Relaxed point defects in W5Ta3Mo4 (C2/m)

Each is one defect in a periodic cell, named by the atoms that it adds and removes. Nearby atoms may have rearranged, and its site needn't be the most stable one. Unless it was free, the lattice is the bulk crystal's, which may come from another functional.

Cu in place of one Ta atom (CuMo20Ta14W25), relaxed in r2SCAN:
60
Lattice="-6.7542 4.5121 4.7966 -2.252 -9.0242 4.7957 13.5065 4.5121 -0.0025" pbc="T T T"
Ta 6.746 2.261 0.004
Mo 0.006 -2.235 1.622
W 2.231 0.025 1.617
W 6.759 0.005 1.625
Mo 0.009 2.244 1.625
Mo 9.006 2.243 1.628
Mo 4.492 2.272 1.626
W 6.736 4.508 1.628
W 11.271 4.516 1.625
Mo 2.248 2.265 3.128
W 0.019 -4.537 3.178
Mo -2.241 -2.255 3.17
Mo 2.245 -2.277 3.173
Mo 6.75 -2.243 3.165
W -0.012 0.004 3.162
W 4.507 0.003 3.163
W 8.998 -0.005 3.167
Mo 6.758 2.244 3.189
Mo -2.261 2.256 3.173
W 4.486 4.51 3.164
W 9.022 4.51 3.172
W -2.227 -8.993 4.793
Cu -0.001 -6.768 4.795
Ta -2.234 -4.543 4.795
W 2.225 -4.543 4.798
Ta 6.752 -4.512 4.794
Ta -4.497 -2.265 4.805
Ta -0.003 -2.273 4.796
Ta 4.491 -2.265 4.792
Ta 9.011 -2.261 4.788
W -2.252 0 4.796
Ta 2.244 -0.003 4.787
W 6.752 -0.006 4.798
Ta -4.501 2.273 4.796
Ta -0.008 2.265 4.787
Ta 4.501 2.256 4.794
Ta -2.27 4.543 4.796
W 2.25 4.518 4.791
Ta 6.758 4.515 4.802
Ta 4.512 6.778 4.797
W -4.517 -4.512 6.427
W 0.018 -4.533 6.416
Mo -2.243 -2.256 6.418
Mo 2.246 -2.271 6.423
Mo 6.751 -2.248 6.417
W -4.492 -0.004 6.429
W -0.019 0.002 6.417
W 4.517 0.002 6.424
Mo -2.263 2.255 6.422
Mo 2.244 2.268 6.4
W 4.495 4.509 6.426
Mo 6.755 2.247 6.461
W -6.774 -4.491 7.971
W -2.239 -4.512 7.961
Mo -0.001 -2.264 7.968
Mo -4.513 -2.244 7.967
Mo 4.504 -2.241 7.962
W -2.269 -0.004 7.964
W 2.267 0.004 7.961
Mo 4.511 2.24 7.963

Cu in place of one W atom (CuMo20Ta15W24), relaxed in r2SCAN:
60
Lattice="-6.7542 4.5121 4.7966 -2.252 -9.0242 4.7957 13.5065 4.5121 -0.0025" pbc="T T T"
Ta 6.747 2.248 0.001
Mo 0.021 -2.224 1.63
W 6.762 0 1.627
Mo 0.017 2.225 1.632
Mo 9.005 2.249 1.624
Mo 4.49 2.258 1.635
W 6.733 4.509 1.621
W 11.273 4.511 1.623
Cu 2.228 0.001 1.671
W 0.015 -4.513 3.164
Mo 2.252 -2.281 3.172
Mo -2.253 -2.247 3.168
Mo 6.754 -2.248 3.167
W -0.029 0.002 3.166
W 4.522 0.003 3.161
W 8.992 -0.001 3.167
Mo 6.756 2.245 3.171
Mo -2.261 2.253 3.18
Mo 2.252 2.283 3.175
W 4.492 4.516 3.168
W 9.018 4.509 3.162
Ta 2.247 0.002 4.75
Ta -0.002 -6.798 4.81
Ta -2.243 -4.522 4.795
W 2.246 -4.52 4.797
Ta 6.751 -4.513 4.789
Ta -4.5 -2.26 4.798
Ta 0.001 -2.253 4.79
Ta 4.496 -2.253 4.787
Ta 9.011 -2.262 4.795
W -2.26 0.005 4.797
W 6.758 -0.002 4.797
Ta -4.507 2.284 4.811
Ta -0.004 2.258 4.791
Ta 4.502 2.256 4.789
W -6.747 4.512 4.796
Ta -2.276 4.51 4.811
W 2.251 4.516 4.798
Ta 6.761 4.524 4.791
Ta 4.507 6.777 4.794
W -4.51 -4.521 6.426
W 0.012 -4.518 6.421
Mo 2.248 -2.262 6.416
Mo 6.749 -2.252 6.42
Mo -2.253 -2.248 6.421
W -4.489 0.005 6.422
W -0.018 0.005 6.411
W 4.512 -0.001 6.412
Mo 6.755 2.249 6.421
Mo -2.259 2.253 6.429
Mo 2.253 2.265 6.417
W 4.496 4.518 6.419
W 2.26 0.001 7.944
W -6.774 -4.511 7.96
W -2.237 -4.51 7.962
Mo -4.51 -2.254 7.973
Mo 0 -2.265 7.961
Mo 4.505 -2.241 7.966
W -2.27 -0.004 7.964
Mo 4.506 2.241 7.966

Cu in place of one Mo atom (CuMo19Ta15W25), relaxed in r2SCAN:
60
Lattice="-6.7542 4.5121 4.7966 -2.252 -9.0242 4.7957 13.5065 4.5121 -0.0025" pbc="T T T"
Ta 6.755 2.265 0.004
Mo -0.001 -2.245 1.628
W 2.215 0.022 1.632
W 6.77 0 1.618
Mo 4.499 2.268 1.625
Mo 9.014 2.254 1.624
W 6.741 4.512 1.623
W 11.289 4.531 1.629
Cu -0.006 2.235 1.659
Mo 6.75 -2.246 3.145
W 0.008 -4.521 3.176
Mo 2.246 -2.267 3.169
Mo -2.249 -2.243 3.163
W -0.018 -0.008 3.168
W 4.517 0 3.167
W 8.994 -0.007 3.17
Mo -2.265 2.249 3.172
Mo 6.755 2.245 3.171
Mo 2.261 2.27 3.171
W 4.488 4.511 3.169
W 9.018 4.513 3.167
Ta -0.003 2.256 4.748
W -2.254 -9.015 4.801
Ta -0.026 -6.769 4.81
Ta -2.253 -4.536 4.812
W 2.248 -4.517 4.795
Ta 6.76 -4.501 4.793
Ta -4.495 -2.264 4.794
Ta -0.006 -2.268 4.801
Ta 4.5 -2.256 4.788
Ta 9.026 -2.257 4.806
W -2.252 0.003 4.792
Ta 2.246 0.001 4.791
W 6.758 -0.005 4.793
Ta -4.515 2.263 4.802
Ta 4.508 2.254 4.802
Ta -2.256 4.517 4.794
W 2.25 4.514 4.791
Ta 6.755 4.509 4.795
Ta 4.507 6.775 4.792
W -4.511 -4.524 6.43
W 0.005 -4.521 6.431
Mo -2.255 -2.25 6.422
Mo 2.244 -2.27 6.418
Mo 6.755 -2.245 6.414
W -4.49 -0.001 6.423
W -0.018 0.003 6.413
W 4.514 -0.004 6.421
Mo 6.76 2.239 6.424
Mo -2.258 2.256 6.414
Mo 2.246 2.266 6.417
W 4.489 4.514 6.422
W -6.773 -4.506 7.971
W -2.235 -4.51 7.958
Mo 0 -2.264 7.967
Mo 4.5 -2.253 7.956
Mo -4.499 -2.247 7.961
W -2.265 0.003 7.96
W 2.265 0.006 7.965
Mo 4.498 2.242 7.965
